Relaxed structures: Fm-3m Cu(100) on Pm-3m CsHgF3(100)

13 cells of Cu(100) on 4 of CsHgF3(100), with [05-1] along [010]; the film is strained by +0.5% and +0.5% in the plane and −0.7% along its normal. The learned potential PET-MAD placed the film on the substrate, for up to three pairs of terminations. DFT then relaxed up to 6 Å on each side of the interface, with the rest of the substrate held and the rest of the film rigid, and the same atoms of each slab alone.

The interface (Cs20Cu91F60Hg20), relaxed in r2SCAN+rVV10:
191
Lattice="9.145 0 0 0 9.145 0 0 0 46.08" pbc="T T F"
F 2.279 2.288 6.554
F 6.851 2.288 6.554
F 2.279 6.86 6.554
F 6.851 6.86 6.554
Cs 4.567 4.571 6.765
Cs 9.14 4.571 6.765
Cs 4.567 9.143 6.765
Cs 9.14 9.143 6.765
F 2.279 0.001 8.85
F 6.851 0.001 8.85
Hg 2.284 2.289 8.798
F 4.57 2.275 8.848
Hg 6.856 2.289 8.798
F 9.142 2.275 8.848
F 2.279 4.574 8.85
F 6.851 4.574 8.85
F 4.57 6.847 8.848
F 9.142 6.847 8.848
Hg 2.284 6.862 8.798
Hg 6.856 6.862 8.798
F 2.284 2.283 11.089
F 6.857 2.283 11.089
Cs 4.569 4.569 11.138
Cs 9.141 4.569 11.138
F 2.284 6.856 11.089
F 6.857 6.856 11.089
Cs 4.569 9.142 11.138
Cs 9.141 9.142 11.138
F 2.286 0 13.376
F 6.859 0 13.376
F 0 2.286 13.376
Hg 2.286 2.286 13.376
F 4.572 2.286 13.376
Hg 6.859 2.286 13.376
F 2.286 4.572 13.376
F 6.859 4.572 13.376
F 0 6.859 13.376
Hg 2.286 6.859 13.376
F 4.572 6.859 13.376
Hg 6.859 6.859 13.376
Cs 0 0 15.662
Cs 4.572 0 15.662
F 2.286 2.286 15.662
F 6.859 2.286 15.662
Cs 0 4.572 15.662
Cs 4.572 4.572 15.662
F 2.286 6.859 15.662
F 6.859 6.859 15.662
F 2.286 0 17.948
F 6.859 0 17.948
F 0 2.286 17.948
Hg 2.286 2.286 17.948
F 4.572 2.286 17.948
Hg 6.859 2.286 17.948
F 2.286 4.572 17.948
F 6.859 4.572 17.948
F 0 6.859 17.948
Hg 2.286 6.859 17.948
F 4.572 6.859 17.948
Hg 6.859 6.859 17.948
Cs 0 0 20.235
Cs 4.572 0 20.235
F 2.286 2.286 20.235
F 6.859 2.286 20.235
Cs 0 4.572 20.235
Cs 4.572 4.572 20.235
F 2.286 6.859 20.235
F 6.859 6.859 20.235
F 2.286 0 22.521
F 6.859 0 22.521
F 0 2.286 22.521
Hg 2.286 2.286 22.521
F 4.572 2.286 22.521
Hg 6.859 2.286 22.521
F 2.286 4.572 22.521
F 6.859 4.572 22.521
F 0 6.859 22.521
Hg 2.286 6.859 22.521
F 4.572 6.859 22.521
Hg 6.859 6.859 22.521
Cs 4.603 4.6 24.453
Cs 4.554 9.113 24.519
F 2.523 2.006 24.848
F 6.822 2.227 24.786
Cs 8.903 4.593 24.872
F 6.677 6.873 24.868
F 2.411 7.081 24.863
Cs 0.065 0.025 24.994
F 2.263 4.506 25.969
Hg 6.085 2.302 26.908
Hg 2.914 2.576 27.051
Hg 2.604 6.474 27.084
Hg 6.127 6.976 27.076
F 7.413 4.525 27.443
F 4.404 0.022 27.486
F 0.225 2.638 27.489
F 8.991 6.715 27.46
F 1.46 0.016 27.606
F 4.682 4.69 27.569
F 7.713 0.206 27.656
Cu 0.059 0.296 29.035
Cu 3.517 0.987 29.041
Cu 8.492 3.764 28.967
Cu 0.779 5.885 29.031
Cu 1.432 2.412 29.134
Cu 4.923 3.017 29.059
Cu 2.853 4.492 29.075
Cu 6.339 5.173 29.056
Cu 4.271 6.613 29.087
Cu 7.809 7.299 29.058
Cu 2.176 7.996 29.1
Cu 5.654 8.69 29.064
Cu 7.066 1.653 29.166
Cu 1.78 0.608 30.831
Cu 5.301 1.3 30.842
Cu 8.829 2.034 30.839
Cu 3.193 2.721 30.817
Cu 6.716 3.429 30.801
Cu 1.065 4.162 30.806
Cu 4.626 4.822 30.849
Cu 8.135 5.515 30.778
Cu 2.504 6.247 30.804
Cu 6.038 6.939 30.796
Cu 0.381 7.655 30.829
Cu 3.905 8.373 30.845
Cu 7.445 9.039 30.832
Cu 0.037 0.266 32.592
Cu 3.542 0.971 32.586
Cu 7.071 1.673 32.581
Cu 1.442 2.383 32.579
Cu 4.961 3.072 32.575
Cu 8.472 3.784 32.582
Cu 2.845 4.485 32.57
Cu 6.381 5.186 32.573
Cu 0.74 5.892 32.574
Cu 4.264 6.592 32.566
Cu 7.777 7.279 32.575
Cu 2.146 7.992 32.577
Cu 5.674 8.694 32.58
Cu 1.796 0.613 34.331
Cu 5.313 1.317 34.331
Cu 8.83 2.02 34.331
Cu 3.203 2.724 34.331
Cu 6.72 3.427 34.331
Cu 1.092 4.131 34.331
Cu 4.61 4.834 34.331
Cu 8.127 5.538 34.331
Cu 2.499 6.241 34.331
Cu 6.016 6.944 34.331
Cu 0.389 7.648 34.331
Cu 3.906 8.351 34.331
Cu 7.423 9.055 34.331
Cu 0.037 0.262 36.071
Cu 3.554 0.966 36.071
Cu 7.071 1.669 36.071
Cu 1.444 2.373 36.071
Cu 4.961 3.076 36.071
Cu 8.478 3.78 36.071
Cu 2.85 4.483 36.071
Cu 6.368 5.186 36.071
Cu 0.74 5.89 36.071
Cu 4.258 6.593 36.071
Cu 7.775 7.297 36.071
Cu 2.147 8 36.071
Cu 5.664 8.704 36.071
Cu 1.793 0.612 37.838
Cu 5.31 1.315 37.838
Cu 8.828 2.019 37.838
Cu 3.2 2.722 37.838
Cu 6.717 3.426 37.838
Cu 1.09 4.129 37.838
Cu 4.607 4.833 37.838
Cu 8.124 5.536 37.838
Cu 2.497 6.239 37.838
Cu 6.014 6.943 37.838
Cu 0.386 7.646 37.838
Cu 3.903 8.35 37.838
Cu 7.421 9.053 37.838
Cu 0.034 0.259 39.543
Cu 3.552 0.963 39.543
Cu 7.069 1.666 39.543
Cu 1.441 2.37 39.543
Cu 4.959 3.073 39.543
Cu 8.476 3.776 39.543
Cu 2.848 4.48 39.543
Cu 6.366 5.184 39.543
Cu 0.738 5.887 39.543
Cu 4.255 6.59 39.543
Cu 7.773 7.294 39.543
Cu 2.145 7.997 39.543
Cu 5.662 8.701 39.543

The strained slab of Fm-3m Cu(100) alone (Cu91), relaxed in r2SCAN+rVV10:
91
Lattice="9.145 0 0 0 9.145 0 0 0 24" pbc="T T F"
Cu 0.044 0.262 6.754
Cu 3.56 0.964 6.754
Cu 7.077 1.665 6.754
Cu 1.45 2.372 6.754
Cu 4.967 3.074 6.754
Cu 8.483 3.777 6.753
Cu 2.857 4.481 6.754
Cu 6.373 5.186 6.753
Cu 0.746 5.888 6.753
Cu 4.263 6.592 6.754
Cu 7.781 7.296 6.753
Cu 2.153 7.999 6.754
Cu 5.669 8.701 6.754
Cu 1.801 0.613 8.471
Cu 5.319 1.315 8.471
Cu 8.836 2.019 8.47
Cu 3.209 2.723 8.471
Cu 6.726 3.426 8.47
Cu 1.097 4.13 8.47
Cu 4.615 4.833 8.471
Cu 8.132 5.537 8.469
Cu 2.504 6.24 8.471
Cu 6.022 6.944 8.471
Cu 0.394 7.647 8.47
Cu 3.911 8.351 8.472
Cu 7.429 9.054 8.471
Cu 0.043 0.261 10.236
Cu 3.56 0.964 10.236
Cu 7.078 1.668 10.236
Cu 1.45 2.372 10.236
Cu 4.968 3.075 10.236
Cu 8.484 3.778 10.236
Cu 2.857 4.482 10.236
Cu 6.374 5.185 10.236
Cu 0.746 5.888 10.236
Cu 4.264 6.592 10.236
Cu 7.781 7.295 10.236
Cu 2.153 7.999 10.236
Cu 5.671 8.703 10.236
Cu 1.802 0.613 12.002
Cu 5.319 1.316 12.002
Cu 8.837 2.019 12.002
Cu 3.209 2.723 12.002
Cu 6.726 3.426 12.002
Cu 1.099 4.13 12.002
Cu 4.616 4.833 12.002
Cu 8.133 5.537 12.002
Cu 2.506 6.24 12.002
Cu 6.023 6.944 12.002
Cu 0.395 7.647 12.002
Cu 3.913 8.351 12.002
Cu 7.43 9.054 12.002
Cu 0.043 0.262 13.743
Cu 3.56 0.965 13.743
Cu 7.078 1.668 13.743
Cu 1.45 2.372 13.743
Cu 4.967 3.075 13.743
Cu 8.485 3.779 13.743
Cu 2.857 4.482 13.743
Cu 6.374 5.186 13.743
Cu 0.747 5.889 13.743
Cu 4.264 6.593 13.743
Cu 7.781 7.296 13.743
Cu 2.154 8 13.743
Cu 5.671 8.703 13.743
Cu 1.799 0.611 15.509
Cu 5.317 1.315 15.509
Cu 8.834 2.018 15.509
Cu 3.206 2.721 15.509
Cu 6.724 3.425 15.509
Cu 1.096 4.128 15.509
Cu 4.613 4.832 15.509
Cu 8.131 5.535 15.509
Cu 2.503 6.239 15.509
Cu 6.02 6.942 15.509
Cu 0.393 7.646 15.509
Cu 3.91 8.349 15.509
Cu 7.427 9.053 15.509
Cu 0.041 0.259 17.215
Cu 3.558 0.962 17.215
Cu 7.075 1.665 17.215
Cu 1.448 2.369 17.215
Cu 4.965 3.072 17.215
Cu 8.482 3.776 17.215
Cu 2.855 4.479 17.215
Cu 6.372 5.183 17.215
Cu 0.744 5.886 17.215
Cu 4.262 6.59 17.215
Cu 7.779 7.293 17.215
Cu 2.151 7.997 17.215
Cu 5.669 8.7 17.215
